Relaxed crystal structures

FeF3 (R-3c), relaxed in r2SCAN:
{"group": "R-3c", "cell": {"a": 5.151, "c": 13.383}, "sites": [["Fe", "6b", 0, 0, 0], ["F", "18e", 0.4013, 0, 0.25]]}

KO3 (I4/mcm), relaxed in r2SCAN:
{"group": "I4/mcm", "cell": {"a": 8.614, "c": 7.066}, "sites": [["K", "4a", 0, 0, 0.25], ["K", "4b", 0, 0.5, 0.25], ["O", "8h", 0.22, 0.72, 0], ["O", "16k", 0.0665, 0.7507, 0]]}

Gd4Te7 (P-4m2), relaxed in r2SCAN:
{"group": "P-4m2", "cell": {"a": 4.39, "c": 17.75}, "sites": [["Gd", "2g", 0, 0.5, 0.1394], ["Gd", "2g", 0, 0.5, 0.629], ["Te", "1a", 0, 0, 0], ["Te", "1b", 0.5, 0.5, 0], ["Te", "1c", 0.5, 0.5, 0.5], ["Te", "2g", 0, 0.5, 0.3213], ["Te", "2g", 0, 0.5, 0.8108]]}

Gd4Te7 (P-42m), relaxed in r2SCAN:
{"group": "P-42m", "cell": {"a": 6.165, "c": 8.967}, "sites": [["Gd", "4n", 0.245, 0.245, 0.2707], ["Te", "1a", 0, 0, 0], ["Te", "2e", 0.5, 0, 0], ["Te", "4n", 0.2535, 0.2535, 0.6318]]}

GdTe2 (P4/nmm), relaxed in r2SCAN:
{"group": "P4/nmm", "origin": 1, "cell": {"a": 4.462, "c": 8.973}, "sites": [["Gd", "2c", 0, 0.5, 0.2717], ["Te", "2c", 0, 0.5, 0.6296], ["Te", "2a", 0, 0, 0]]}
